Relaxed point defects in GeO2 (I-43m)

Each is one defect in a periodic cell, named by the atoms that it adds and removes. Nearby atoms may have rearranged, and its site needn't be the most stable one. Unless it was free, the lattice is the bulk crystal's, which may come from another functional.

One O vacancy (Ge24O47, charge +2), relaxed in r2SCAN:
71
Lattice="-8.9687 -8.9687 0 -8.9687 0 -8.9687 0 -8.9687 -8.9687" pbc="T T T"
O -10.259 -10.251 -14.245
Ge -9.062 -11.29 -13.495
Ge -11.301 -9.06 -13.494
Ge -6.374 -9.494 -13.275
Ge -9.501 -6.372 -13.277
O -7.842 -10.181 -12.748
O -10.209 -7.827 -12.743
O -9.745 -12.199 -12.173
O -12.216 -9.753 -12.18
O -5.654 -8.37 -12.194
O -8.358 -5.67 -12.202
Ge -8.972 -13.466 -11.204
Ge -13.474 -8.974 -11.202
Ge -4.323 -8.971 -11.107
Ge -8.954 -4.335 -11.114
O -7.705 -12.695 -10.251
O -12.694 -7.706 -10.256
O -10.211 -14.203 -10.199
O -14.209 -10.205 -10.186
O -5.164 -10.222 -10.212
O -3.668 -7.632 -10.218
O -10.209 -5.17 -10.219
O -7.621 -3.675 -10.218
O -12.183 -12.179 -9.737
O -5.703 -5.709 -9.724
Ge -11.207 -13.428 -8.976
Ge -6.715 -13.448 -9.003
Ge -13.429 -11.206 -8.97
Ge -13.438 -6.715 -9.005
Ge -4.478 -11.226 -8.92
Ge -4.458 -6.681 -8.944
Ge -11.211 -4.482 -8.927
Ge -6.672 -4.465 -8.941
O -5.768 -12.187 -8.218
O -12.173 -5.771 -8.223
O -3.217 -5.696 -8.185
O -5.695 -3.219 -8.18
O -7.709 -14.202 -7.746
O -10.235 -12.664 -7.708
O -12.668 -10.238 -7.699
O -3.738 -10.21 -7.692
O -14.19 -7.701 -7.741
O -5.234 -7.697 -7.739
O -7.689 -5.235 -7.733
O -10.196 -3.737 -7.701
Ge -8.945 -13.407 -6.796
Ge -13.409 -8.943 -6.791
Ge -4.521 -8.954 -6.739
Ge -8.946 -4.517 -6.738
O -0.747 -5.834 -5.913
O -5.854 -0.727 -5.92
O -8.227 -12.27 -5.68
O -5.752 -9.712 -5.744
O -12.279 -8.237 -5.661
O -3.257 -8.206 -5.738
O -9.708 -5.745 -5.743
O -8.208 -3.245 -5.74
O -10.226 -10.23 -5.265
O -7.72 -7.72 -5.234
Ge -8.963 -11.187 -4.497
Ge -11.182 -8.971 -4.49
Ge -6.729 -8.962 -4.483
Ge -8.962 -6.727 -4.484
O -7.709 -10.227 -3.738
O -10.228 -7.706 -3.74
O -5.74 -8.222 -3.231
O -8.222 -5.732 -3.235
O -0.762 -3.207 -3.242
O -3.189 -0.777 -3.229
O -5.721 -5.725 -0.775
O -3.227 -3.234 -0.708

One O vacancy (Ge24O47, charge +1, atomic moments summing to 0.7 μB), relaxed in r2SCAN:
71
Lattice="-8.9687 -8.9687 0 -8.9687 0 -8.9687 0 -8.9687 -8.9687" pbc="T T T"
O -10.414 -10.363 -14.259
Ge -9.073 -11.22 -13.489
Ge -11.322 -9.082 -13.498
Ge -9.362 -6.51 -13.287
Ge -6.221 -9.981 -13.198
O -7.981 -9.978 -12.89
O -10.204 -7.88 -12.731
O -5.67 -8.51 -12.3
O -9.75 -12.205 -12.194
O -12.241 -9.74 -12.167
O -8.325 -5.694 -12.188
Ge -8.968 -13.443 -11.215
Ge -13.486 -8.958 -11.185
Ge -4.374 -8.959 -11.183
Ge -8.958 -4.355 -11.133
O -7.681 -12.675 -10.277
O -12.697 -7.685 -10.259
O -3.704 -7.624 -10.263
O -10.186 -14.17 -10.169
O -14.21 -10.205 -10.181
O -5.151 -10.183 -10.175
O -10.2 -5.175 -10.21
O -7.63 -3.676 -10.236
O -12.156 -12.135 -9.675
O -5.721 -5.699 -9.74
Ge -6.677 -13.408 -9.028
Ge -13.419 -6.695 -8.99
Ge -4.47 -6.683 -8.985
Ge -6.676 -4.448 -8.953
Ge -11.205 -13.421 -8.948
Ge -13.429 -11.168 -8.928
Ge -4.448 -11.187 -8.919
Ge -11.193 -4.466 -8.922
O -5.748 -12.149 -8.22
O -12.141 -5.759 -8.212
O -3.235 -5.699 -8.206
O -5.695 -3.215 -8.182
O -7.664 -14.183 -7.777
O -12.713 -10.165 -7.675
O -3.716 -10.194 -7.662
O -5.231 -7.677 -7.745
O -14.201 -7.644 -7.741
O -7.69 -5.209 -7.735
O -10.179 -3.71 -7.705
O -10.241 -12.728 -7.632
Ge -8.905 -13.466 -6.78
Ge -13.547 -8.926 -6.725
Ge -4.514 -8.926 -6.74
Ge -8.934 -4.482 -6.725
O -6.027 -0.599 -5.959
O -0.61 -5.955 -5.921
O -9.695 -5.739 -5.762
O -5.749 -9.69 -5.748
O -3.277 -8.174 -5.709
O -8.214 -3.232 -5.708
O -8.23 -12.315 -5.649
O -12.318 -8.26 -5.648
O -10.224 -10.229 -5.279
O -7.709 -7.703 -5.235
Ge -8.979 -11.195 -4.504
Ge -11.208 -8.983 -4.493
Ge -6.734 -8.957 -4.484
Ge -8.968 -6.72 -4.493
O -7.711 -10.236 -3.76
O -10.228 -7.711 -3.775
O -5.764 -8.221 -3.214
O -8.237 -5.741 -3.223
O -0.765 -3.207 -3.236
O -3.093 -0.774 -3.148
O -5.658 -5.667 -0.795
O -3.207 -3.216 -0.7

One Ge vacancy (Ge23O48, charge -4), loosely relaxed in r2SCAN:
71
Lattice="-8.9687 -8.9687 0 -8.9687 0 -8.9687 0 -8.9687 -8.9687" pbc="T T T"
O -10.216 -10.181 -14.258
O -7.756 -7.67 -14.119
Ge -9.016 -11.27 -13.522
Ge -11.209 -8.967 -13.453
Ge -6.774 -8.969 -13.453
Ge -9.015 -6.67 -13.385
O -7.75 -10.275 -12.791
O -10.221 -7.75 -12.646
O -9.819 -12.42 -12.5
O -12.204 -9.773 -12.242
O -5.775 -8.32 -12.155
O -8.222 -5.791 -12.054
Ge -4.517 -9.086 -11.158
Ge -13.404 -9.037 -11.153
Ge -8.982 -4.448 -11.196
Ge -8.907 -13.286 -11.129
O -10.304 -14.153 -10.356
O -14.193 -10.375 -10.281
O -3.802 -7.715 -10.286
O -8.041 -12.179 -10.23
O -5.235 -10.32 -10.176
O -10.246 -5.166 -10.228
O -7.716 -3.702 -10.2
O -12.606 -8.016 -9.998
O -12.173 -12.2 -9.654
O -5.732 -5.712 -9.747
Ge -13.516 -6.642 -9.135
Ge -11.101 -13.453 -8.97
Ge -4.463 -6.708 -9.005
Ge -11.316 -4.484 -8.97
Ge -6.726 -4.482 -8.97
Ge -13.434 -11.228 -8.934
Ge -4.537 -11.295 -8.8
O -12.116 -5.869 -8.271
O -3.198 -5.743 -8.284
O -5.739 -3.249 -8.19
O -3.626 -9.926 -7.931
O -14.216 -7.612 -7.755
O -8.039 -14.726 -7.713
O -5.405 -12.203 -7.701
O -12.773 -10.219 -7.655
O -5.222 -7.565 -7.661
O -7.721 -5.263 -7.744
O -10.256 -3.8 -7.706
O -10.305 -12.754 -7.582
Ge -8.906 -13.621 -6.81
Ge -4.429 -8.898 -6.786
Ge -13.486 -8.847 -6.782
Ge -8.987 -4.519 -6.745
O -8.225 -3.177 -5.888
O -8.205 -12.243 -5.84
O -5.693 -9.628 -5.788
O -5.765 -0.646 -5.775
O -12.198 -8.212 -5.738
O -3.229 -8.159 -5.699
O -9.647 -5.798 -5.736
O -0.846 -5.516 -5.437
O -10.215 -10.215 -5.239
O -7.686 -7.681 -5.132
Ge -8.93 -11.265 -4.606
Ge -11.209 -8.967 -4.487
Ge -6.675 -8.969 -4.485
Ge -8.934 -6.672 -4.366
O -7.675 -10.266 -3.838
O -10.223 -7.714 -3.73
O -5.702 -8.306 -3.178
O -0.677 -3.171 -3.238
O -3.237 -0.753 -3.243
O -8.207 -5.693 -3.134
O -5.42 -5.743 -1.27
O -3.142 -3.098 -0.704

One Ge vacancy (Ge23O48, charge -3, atomic moments summing to 0.9 μB), loosely relaxed in r2SCAN:
71
Lattice="-8.9687 -8.9687 0 -8.9687 0 -8.9687 0 -8.9687 -8.9687" pbc="T T T"
O -7.66 -7.699 -14.186
O -10.178 -10.26 -14.119
Ge -11.181 -8.968 -13.453
Ge -6.683 -8.969 -13.454
Ge -8.926 -6.668 -13.522
Ge -8.922 -11.271 -13.382
O -10.188 -7.67 -12.782
O -7.649 -10.246 -12.72
O -12.172 -9.696 -12.196
O -5.715 -8.299 -12.15
O -8.206 -5.742 -12.197
O -9.586 -12.281 -12.133
Ge -8.967 -4.456 -11.253
Ge -13.417 -8.967 -11.155
Ge -4.495 -9.112 -11.139
Ge -8.932 -13.471 -10.924
O -10.455 -14.2 -10.323
O -14.243 -10.294 -10.303
O -5.234 -10.382 -10.212
O -3.815 -7.757 -10.218
O -10.198 -5.172 -10.244
O -7.711 -3.72 -10.245
O -12.626 -7.937 -10.009
O -8.1 -12.618 -9.677
O -12.306 -12.208 -9.71
O -5.804 -5.757 -9.723
Ge -13.507 -6.576 -9.114
Ge -11.286 -13.453 -8.969
Ge -13.517 -11.181 -8.967
Ge -4.548 -6.757 -8.97
Ge -11.247 -4.483 -8.968
Ge -6.761 -4.482 -8.969
Ge -4.538 -11.36 -8.827
O -8.107 -14.29 -8.265
O -12.069 -5.855 -8.27
O -3.331 -5.736 -8.229
O -5.811 -3.204 -8.213
O -3.655 -10.001 -7.933
O -5.445 -12.275 -7.763
O -12.781 -10.18 -7.722
O -14.207 -7.554 -7.73
O -7.717 -5.246 -7.699
O -10.206 -3.791 -7.687
O -10.456 -12.703 -7.615
O -5.275 -7.645 -7.635
Ge -8.933 -13.435 -7.015
Ge -4.445 -8.972 -6.785
Ge -13.46 -8.821 -6.804
Ge -8.97 -4.51 -6.686
O -8.227 -12.159 -5.971
O -5.698 -9.68 -5.757
O -0.616 -5.654 -5.804
O -5.705 -0.665 -5.784
O -12.178 -8.196 -5.747
O -3.197 -8.243 -5.749
O -8.206 -3.227 -5.742
O -9.651 -5.733 -5.617
O -10.22 -10.195 -5.274
O -7.694 -7.67 -5.114
Ge -8.935 -11.242 -4.658
Ge -11.217 -8.967 -4.488
Ge -6.678 -8.97 -4.484
Ge -8.939 -6.696 -4.313
O -7.684 -10.278 -3.856
O -10.229 -7.736 -3.697
O -0.68 -3.234 -3.354
O -5.708 -8.258 -3.205
O -3.219 -0.768 -3.236
O -8.231 -5.781 -3
O -5.441 -5.655 -1.206
O -3.1 -3.112 -0.7

One interstitial Ge atom (Ge25O48, charge +2), loosely relaxed in r2SCAN:
73
Lattice="-8.9687 -8.9687 0 -8.9687 0 -8.9687 0 -8.9687 -8.9687" pbc="T T T"
Ge -10.663 -10.144 -16.257
O -10.201 -10.315 -14.209
O -7.756 -7.738 -14.244
Ge -6.689 -8.916 -13.481
Ge -8.94 -6.678 -13.491
Ge -8.831 -11.265 -13.431
Ge -11.163 -8.971 -13.435
O -10.238 -7.673 -12.77
O -7.696 -10.161 -12.711
O -12.293 -9.657 -12.325
O -9.655 -12.223 -12.235
O -5.735 -8.162 -12.208
O -8.209 -5.76 -12.19
Ge -4.467 -8.923 -11.253
Ge -8.952 -13.499 -11.218
Ge -13.475 -8.918 -11.207
Ge -8.908 -4.445 -11.245
O -10.23 -14.211 -10.25
O -5.238 -10.179 -10.259
O -12.656 -7.687 -10.254
O -7.635 -3.676 -10.307
O -7.696 -12.739 -10.248
O -14.169 -10.209 -10.248
O -3.71 -7.753 -10.173
O -10.109 -5.171 -10.165
O -12.19 -12.193 -9.749
O -5.743 -5.75 -9.731
Ge -4.516 -11.269 -9.113
Ge -6.73 -13.506 -8.993
Ge -11.191 -13.428 -8.993
Ge -13.424 -11.195 -8.986
Ge -13.408 -6.712 -8.986
Ge -4.455 -6.68 -8.996
Ge -11.178 -4.44 -8.997
Ge -6.696 -4.441 -9.032
O -5.709 -12.233 -8.291
O -12.181 -5.665 -8.253
O -3.198 -5.723 -8.233
O -5.72 -3.211 -8.246
O -7.778 -5.173 -7.837
O -7.703 -14.21 -7.716
O -10.199 -12.678 -7.75
O -3.746 -10.314 -7.741
O -12.683 -10.219 -7.726
O -14.151 -7.692 -7.734
O -5.18 -7.666 -7.693
O -10.287 -3.597 -7.653
Ge -8.955 -13.42 -6.754
Ge -4.517 -8.97 -6.775
Ge -8.943 -4.444 -6.764
Ge -13.42 -8.958 -6.748
O -2.854 -8.631 -6.126
O -8.182 -3.123 -5.868
O -8.197 -12.175 -5.769
O -12.181 -8.201 -5.758
O -9.689 -5.672 -5.767
O -0.74 -5.708 -5.764
O -5.726 -0.715 -5.762
O -5.621 -9.658 -5.64
O -10.207 -10.207 -5.25
O -7.7 -7.703 -5.279
Ge -8.953 -11.194 -4.516
Ge -11.193 -8.951 -4.513
Ge -6.738 -8.923 -4.455
Ge -8.959 -6.712 -4.532
O -7.688 -10.218 -3.758
O -10.218 -7.677 -3.781
O -8.196 -5.74 -3.276
O -0.725 -3.224 -3.263
O -5.757 -8.153 -3.213
O -3.211 -0.714 -3.243
O -5.704 -5.75 -0.778
O -3.098 -3.112 -0.785

One interstitial Ge atom (Ge25O48, charge +1, atomic moments summing to 0.6 μB), loosely relaxed in r2SCAN:
73
Lattice="-8.9687 -8.9687 0 -8.9687 0 -8.9687 0 -8.9687 -8.9687" pbc="T T T"
Ge -10.644 -10.118 -16.276
O -10.194 -10.31 -14.219
O -7.75 -7.732 -14.243
Ge -6.69 -8.917 -13.477
Ge -8.941 -6.68 -13.476
Ge -8.833 -11.261 -13.436
Ge -11.162 -8.962 -13.43
O -7.687 -10.165 -12.699
O -10.226 -7.667 -12.73
O -12.292 -9.676 -12.316
O -9.66 -12.226 -12.235
O -5.721 -8.148 -12.22
O -8.182 -5.738 -12.201
Ge -4.468 -8.922 -11.251
Ge -8.954 -13.498 -11.219
Ge -13.475 -8.926 -11.21
Ge -8.908 -4.444 -11.244
O -5.245 -10.178 -10.264
O -12.654 -7.694 -10.251
O -7.638 -3.663 -10.304
O -10.23 -14.215 -10.245
O -7.699 -12.736 -10.244
O -14.183 -10.204 -10.234
O -3.705 -7.74 -10.185
O -10.105 -5.186 -10.171
O -5.732 -5.732 -9.752
O -12.186 -12.188 -9.748
Ge -4.509 -11.266 -9.11
Ge -6.728 -13.504 -8.991
Ge -11.194 -13.43 -8.989
Ge -13.427 -11.195 -8.983
Ge -13.41 -6.713 -8.989
Ge -4.464 -6.683 -8.995
Ge -11.175 -4.443 -8.999
Ge -6.698 -4.441 -9.032
O -5.711 -12.232 -8.287
O -12.181 -5.671 -8.251
O -3.208 -5.718 -8.227
O -5.716 -3.217 -8.235
O -7.777 -5.185 -7.841
O -7.706 -14.217 -7.716
O -10.197 -12.676 -7.748
O -3.732 -10.314 -7.746
O -12.677 -10.22 -7.722
O -14.159 -7.696 -7.736
O -5.213 -7.668 -7.71
O -10.282 -3.589 -7.661
Ge -4.514 -8.964 -6.775
Ge -8.943 -4.44 -6.768
Ge -8.955 -13.425 -6.749
Ge -13.424 -8.957 -6.748
O -2.85 -8.599 -6.125
O -8.154 -3.144 -5.853
O -8.195 -12.172 -5.77
O -12.182 -8.198 -5.759
O -9.691 -5.673 -5.766
O -0.743 -5.709 -5.756
O -5.726 -0.72 -5.76
O -5.632 -9.675 -5.647
O -10.212 -10.21 -5.259
O -7.703 -7.707 -5.283
Ge -8.955 -11.194 -4.515
Ge -11.194 -8.953 -4.514
Ge -6.734 -8.928 -4.459
Ge -8.957 -6.712 -4.533
O -10.217 -7.682 -3.779
O -7.704 -10.211 -3.748
O -8.194 -5.749 -3.267
O -0.735 -3.227 -3.267
O -5.765 -8.152 -3.207
O -3.213 -0.72 -3.247
O -5.713 -5.756 -0.781
O -3.119 -3.142 -0.817

O in place of one Ge atom (Ge23O49, charge +2), loosely relaxed in r2SCAN:
72
Lattice="-8.9687 -8.9687 0 -8.9687 0 -8.9687 0 -8.9687 -8.9687" pbc="T T T"
O -7.574 -7.707 -14.254
O -10.367 -10.365 -13.997
Ge -8.845 -6.709 -13.566
Ge -8.911 -11.129 -13.428
Ge -11.226 -8.917 -13.419
Ge -6.632 -8.943 -13.439
O -10.163 -7.636 -12.87
O -7.695 -10.14 -12.688
O -8.168 -5.739 -12.272
O -5.708 -8.238 -12.123
O -12.186 -9.442 -12.048
O -9.516 -12.028 -11.88
Ge -9.16 -13.819 -11.28
Ge -13.567 -8.782 -11.184
Ge -8.935 -4.544 -11.227
Ge -4.5 -9.032 -11.121
O -8.348 -12.27 -10.886
O -10.459 -14.412 -10.33
O -13.066 -7.331 -10.292
O -5.293 -10.333 -10.186
O -14.175 -10.11 -10.207
O -10.177 -5.286 -10.206
O -7.686 -3.789 -10.245
O -3.749 -7.83 -10.079
O -12.158 -12.192 -9.7
O -5.704 -5.772 -9.646
Ge -11.252 -13.51 -8.98
Ge -4.491 -11.329 -8.994
Ge -13.428 -11.162 -9.01
Ge -11.155 -4.504 -8.974
Ge -6.688 -4.475 -8.967
Ge -4.496 -6.784 -8.869
Ge -13.517 -6.592 -8.779
O -6.56 -13.381 -8.702
O -5.712 -3.181 -8.275
O -3.228 -5.76 -8.148
O -12.187 -5.676 -8.131
O -9.92 -12.815 -8.048
O -5.642 -12.44 -7.984
O -12.681 -10.158 -7.765
O -7.647 -5.172 -7.659
O -10.185 -3.705 -7.737
O -7.249 -14.136 -7.632
O -3.856 -10.447 -7.625
O -5.248 -7.804 -7.647
O -14.245 -7.663 -7.617
Ge -8.788 -13.365 -6.838
Ge -4.515 -9.087 -6.693
Ge -13.451 -8.981 -6.715
Ge -8.965 -4.484 -6.733
O -0.457 -5.79 -6.005
O -8.205 -12.083 -5.821
O -3.196 -8.329 -5.81
O -9.755 -5.779 -5.826
O -5.72 -9.828 -5.651
O -12.229 -8.244 -5.691
O -5.703 -0.797 -5.719
O -8.278 -3.318 -5.589
O -7.753 -7.843 -5.369
O -10.319 -10.307 -5.209
Ge -9.029 -6.878 -4.671
Ge -9.019 -11.241 -4.479
Ge -6.781 -9.039 -4.494
Ge -11.279 -9.045 -4.444
O -10.249 -7.768 -3.782
O -7.795 -10.242 -3.71
O -8.28 -5.844 -3.392
O -0.754 -3.34 -3.277
O -5.884 -8.179 -3.249
O -3.243 -0.8 -3.141
O -3.255 -3.329 -0.786
O -5.866 -5.386 -0.518

O in place of one Ge atom (Ge23O49, charge -2), loosely relaxed in r2SCAN:
72
Lattice="-8.9687 -8.9687 0 -8.9687 0 -8.9687 0 -8.9687 -8.9687" pbc="T T T"
O -10.24 -10.292 -14.213
O -7.75 -7.732 -14.17
Ge -8.964 -11.256 -13.47
Ge -11.285 -9.038 -13.549
Ge -6.734 -8.974 -13.453
Ge -9.022 -6.72 -13.486
O -10.341 -7.723 -12.861
O -7.733 -10.236 -12.733
O -9.823 -12.351 -12.404
O -12.241 -9.575 -12.158
O -8.207 -5.877 -12.155
O -5.706 -8.418 -12.135
Ge -9.003 -13.35 -11.16
Ge -4.492 -9.323 -11.193
Ge -13.461 -8.776 -11.151
Ge -8.84 -4.515 -11.239
O -5.192 -10.745 -10.469
O -8.007 -12.165 -10.368
O -10.279 -14.19 -10.256
O -12.875 -7.374 -10.271
O -7.497 -3.821 -10.315
O -14.11 -10.105 -10.178
O -3.773 -8.062 -10.169
O -10.02 -5.212 -10.148
O -5.642 -5.87 -9.698
O -12.181 -12.223 -9.616
Ge -4.782 -11.91 -9.135
Ge -4.455 -6.966 -8.968
Ge -6.576 -4.547 -8.998
Ge -11.207 -13.539 -8.908
Ge -13.395 -11.143 -8.943
Ge -13.338 -6.298 -8.906
Ge -11.003 -4.415 -8.912
O -7.414 -12.743 -8.792
O -6.523 -11.793 -8.373
O -3.209 -5.922 -8.274
O -5.681 -3.214 -8.258
O -11.822 -5.778 -8.129
O -5.264 -7.985 -7.776
O -14.111 -7.42 -7.75
O -4.206 -10.813 -7.731
O -12.722 -10.071 -7.716
O -7.524 -5.253 -7.687
O -9.941 -3.656 -7.721
O -10.258 -12.829 -7.628
O -7.626 -14.481 -7.492
Ge -4.643 -9.378 -6.856
Ge -8.84 -13.541 -6.767
Ge -13.462 -8.751 -6.79
Ge -8.772 -4.475 -6.705
O -3.309 -8.594 -5.962
O -5.763 -0.577 -5.85
O -8.222 -12.161 -5.787
O -5.867 -9.823 -5.665
O -12.193 -8.132 -5.731
O -9.585 -5.689 -5.721
O -8.059 -3.198 -5.723
O -0.816 -5.583 -5.585
O -10.209 -10.185 -5.256
O -7.721 -7.672 -5.163
Ge -8.972 -11.224 -4.529
Ge -11.21 -8.943 -4.506
Ge -6.774 -8.97 -4.436
Ge -8.952 -6.667 -4.393
O -7.807 -10.183 -3.685
O -10.264 -7.658 -3.744
O -3.19 -0.846 -3.314
O -5.805 -8.181 -3.194
O -0.655 -3.252 -3.215
O -8.228 -5.718 -3.101
O -3.026 -3.164 -0.638
O -5.098 -4.798 -0.468

O in place of one Ge atom (Ge23O49, charge -4), loosely relaxed in r2SCAN:
72
Lattice="-8.9687 -8.9687 0 -8.9687 0 -8.9687 0 -8.9687 -8.9687" pbc="T T T"
O -7.568 -7.725 -14.227
O -10.274 -10.344 -13.801
Ge -8.799 -6.594 -13.65
Ge -6.683 -8.977 -13.376
Ge -11.175 -8.864 -13.422
Ge -8.946 -11.291 -13.09
O -10.12 -7.544 -12.924
O -7.675 -10.17 -12.567
O -12.316 -9.279 -12.185
O -5.634 -8.26 -12.16
O -8.103 -5.801 -12.206
O -9.379 -12.195 -11.691
Ge -8.887 -4.468 -11.37
Ge -4.44 -9.063 -11.118
Ge -13.45 -8.526 -10.995
Ge -9.037 -13.654 -10.586
O -13.806 -6.778 -10.42
O -10.699 -14.305 -10.326
O -5.223 -10.354 -10.251
O -10.154 -5.12 -10.327
O -7.742 -3.652 -10.307
O -14.297 -9.919 -10.187
O -3.799 -7.709 -10.186
O -12.196 -11.907 -9.812
O -6.064 -5.851 -9.773
O -7.799 -14.565 -9.554
O -12.107 -8.463 -9.621
O -9.375 -12.498 -9.108
Ge -13.461 -10.97 -9.054
Ge -4.628 -6.635 -9.053
Ge -11.286 -13.222 -8.997
Ge -11.104 -4.398 -9.011
Ge -6.745 -4.391 -9.037
Ge -4.578 -11.396 -8.902
Ge -12.912 -7.037 -8.916
O -3.704 -5.33 -8.441
O -5.787 -3.069 -8.421
O -5.627 -12.482 -8.184
O -11.904 -5.761 -8.228
O -8.21 -14.684 -8.147
O -3.713 -10.15 -7.891
O -5.203 -7.628 -7.697
O -10.128 -3.685 -7.703
O -13.952 -7.592 -7.564
O -7.644 -5.037 -7.648
O -12.792 -10.33 -7.537
Ge -9.066 -13.272 -7.356
O -10.852 -13.032 -7.263
Ge -4.39 -8.941 -6.834
Ge -13.408 -8.973 -6.62
Ge -8.935 -4.411 -6.621
O -8.279 -11.968 -6.357
O -9.263 -14.436 -5.866
O -3.023 -8.286 -5.916
O -5.647 -9.629 -5.807
O -9.629 -5.731 -5.68
O -5.711 -0.772 -5.66
O -12.184 -8.242 -5.572
O -8.283 -3.183 -5.535
O -10.219 -10.194 -5.274
O -7.744 -7.703 -5.17
Ge -8.89 -11.29 -4.865
Ge -6.669 -8.97 -4.526
Ge -11.124 -8.987 -4.38
Ge -8.905 -6.654 -4.326
O -7.633 -10.37 -4.019
O -10.162 -7.711 -3.651
O -0.596 -3.332 -3.564
O -5.816 -8.203 -3.241
O -8.309 -5.61 -3.081
O -3.102 -0.773 -3.097
O -3.102 -3.136 -0.746

O in place of one Ge atom (Ge23O49, charge +1, atomic moments summing to 0.8 μB), loosely relaxed in r2SCAN:
72
Lattice="-8.9687 -8.9687 0 -8.9687 0 -8.9687 0 -8.9687 -8.9687" pbc="T T T"
O -7.57 -7.66 -14.21
O -10.343 -10.347 -14.038
Ge -8.887 -11.11 -13.461
Ge -8.866 -6.706 -13.495
Ge -11.212 -8.929 -13.402
Ge -6.602 -8.91 -13.444
O -10.128 -7.702 -12.78
O -7.674 -10.118 -12.717
O -5.623 -8.198 -12.18
O -8.219 -5.755 -12.166
O -12.181 -9.536 -12.069
O -9.473 -12.03 -11.925
Ge -9.019 -13.78 -11.205
Ge -13.533 -8.853 -11.174
Ge -8.999 -4.511 -11.19
Ge -4.44 -8.997 -11.137
O -8.313 -12.169 -10.906
O -10.339 -14.378 -10.286
O -14.168 -10.175 -10.201
O -5.28 -10.226 -10.207
O -12.976 -7.462 -10.245
O -10.28 -5.201 -10.189
O -7.745 -3.753 -10.209
O -3.724 -7.725 -10.144
O -12.137 -12.204 -9.708
O -5.734 -5.741 -9.676
Ge -11.198 -13.49 -8.965
Ge -13.416 -11.205 -8.99
Ge -11.296 -4.451 -8.957
Ge -6.726 -4.471 -8.967
O -6.861 -13.79 -8.885
Ge -4.606 -11.231 -8.91
Ge -4.49 -6.727 -8.913
Ge -13.62 -6.638 -8.832
O -5.718 -3.21 -8.259
O -12.335 -5.654 -8.167
O -3.22 -5.724 -8.174
O -9.941 -12.801 -7.951
O -5.838 -12.088 -7.973
O -3.73 -10.186 -7.766
O -7.465 -14.448 -7.723
O -12.658 -10.237 -7.726
O -7.709 -5.178 -7.681
O -10.29 -3.731 -7.687
O -14.224 -7.745 -7.621
O -5.219 -7.671 -7.621
Ge -8.756 -13.486 -6.844
Ge -13.402 -9.012 -6.706
Ge -4.446 -8.974 -6.718
Ge -9.015 -4.481 -6.74
O -0.555 -5.767 -5.872
O -8.143 -12.202 -5.822
O -9.735 -5.761 -5.758
O -5.654 -9.772 -5.71
O -12.156 -8.276 -5.707
O -3.178 -8.233 -5.741
O -8.277 -3.286 -5.652
O -5.675 -0.795 -5.704
O -7.694 -7.805 -5.345
O -10.232 -10.302 -5.239
Ge -8.964 -6.85 -4.621
Ge -8.953 -11.29 -4.536
Ge -6.723 -9.043 -4.525
Ge -11.196 -9.055 -4.45
O -7.717 -10.286 -3.782
O -10.175 -7.78 -3.764
O -8.196 -5.824 -3.346
O -0.741 -3.305 -3.291
O -5.841 -8.228 -3.239
O -3.168 -0.778 -3.139
O -3.365 -3.251 -0.734
O -6.143 -5.816 -0.612

O in place of one Ge atom (Ge23O49, charge -1, atomic moments summing to 0.9 μB), loosely relaxed in r2SCAN:
72
Lattice="-8.9687 -8.9687 0 -8.9687 0 -8.9687 0 -8.9687 -8.9687" pbc="T T T"
O -7.668 -7.753 -14.192
O -10.308 -10.395 -14.039
Ge -11.297 -9.052 -13.468
Ge -8.971 -6.777 -13.518
Ge -8.929 -11.258 -13.37
Ge -6.671 -8.996 -13.442
O -10.288 -7.745 -12.855
O -7.696 -10.212 -12.68
O -8.176 -5.849 -12.245
O -9.638 -12.297 -12.146
O -5.644 -8.424 -12.132
O -12.256 -9.46 -12.04
Ge -8.817 -4.537 -11.261
Ge -4.422 -9.323 -11.199
Ge -8.894 -13.489 -11.072
Ge -13.559 -8.683 -11.123
O -5.11 -10.761 -10.485
O -7.467 -12.6 -10.378
O -13.114 -7.201 -10.282
O -7.489 -3.833 -10.328
O -14.203 -10.021 -10.158
O -3.734 -8.06 -10.16
O -9.961 -5.264 -10.154
O -10.222 -14.13 -10.136
O -12.238 -12.176 -9.694
O -5.693 -5.909 -9.686
Ge -4.725 -11.885 -9.12
O -5.239 -13.659 -9.001
Ge -13.446 -11.099 -8.983
Ge -4.467 -6.974 -8.98
Ge -6.585 -4.551 -8.993
Ge -11.305 -13.465 -8.905
O -7.671 -12.195 -8.94
Ge -10.965 -4.477 -8.931
Ge -13.391 -6.246 -8.792
O -6.599 -11.484 -8.519
O -3.252 -5.886 -8.3
O -5.685 -3.207 -8.275
O -11.787 -5.841 -8.157
O -7.966 -14.215 -8.038
O -12.718 -10.038 -7.776
O -5.224 -8.017 -7.776
O -4.18 -10.857 -7.716
O -7.523 -5.223 -7.653
O -9.96 -3.675 -7.718
O -14.13 -7.39 -7.646
O -10.464 -12.744 -7.549
Ge -9.006 -13.522 -6.845
Ge -4.608 -9.397 -6.848
Ge -13.438 -8.767 -6.775
Ge -8.776 -4.45 -6.68
O -3.282 -8.648 -5.923
O -8.253 -12.268 -5.821
O -0.754 -5.778 -5.766
O -5.707 -0.633 -5.825
O -5.861 -9.872 -5.706
O -12.15 -8.159 -5.738
O -9.575 -5.64 -5.652
O -8.085 -3.179 -5.672
O -10.181 -10.225 -5.295
O -7.745 -7.731 -5.23
Ge -8.97 -11.281 -4.56
Ge -11.17 -8.982 -4.525
Ge -6.784 -9.015 -4.49
Ge -8.931 -6.715 -4.413
O -7.774 -10.265 -3.741
O -10.233 -7.7 -3.748
O -5.858 -8.169 -3.259
O -0.664 -3.309 -3.257
O -3.13 -0.874 -3.311
O -8.194 -5.827 -3.066
O -3.036 -3.295 -0.713
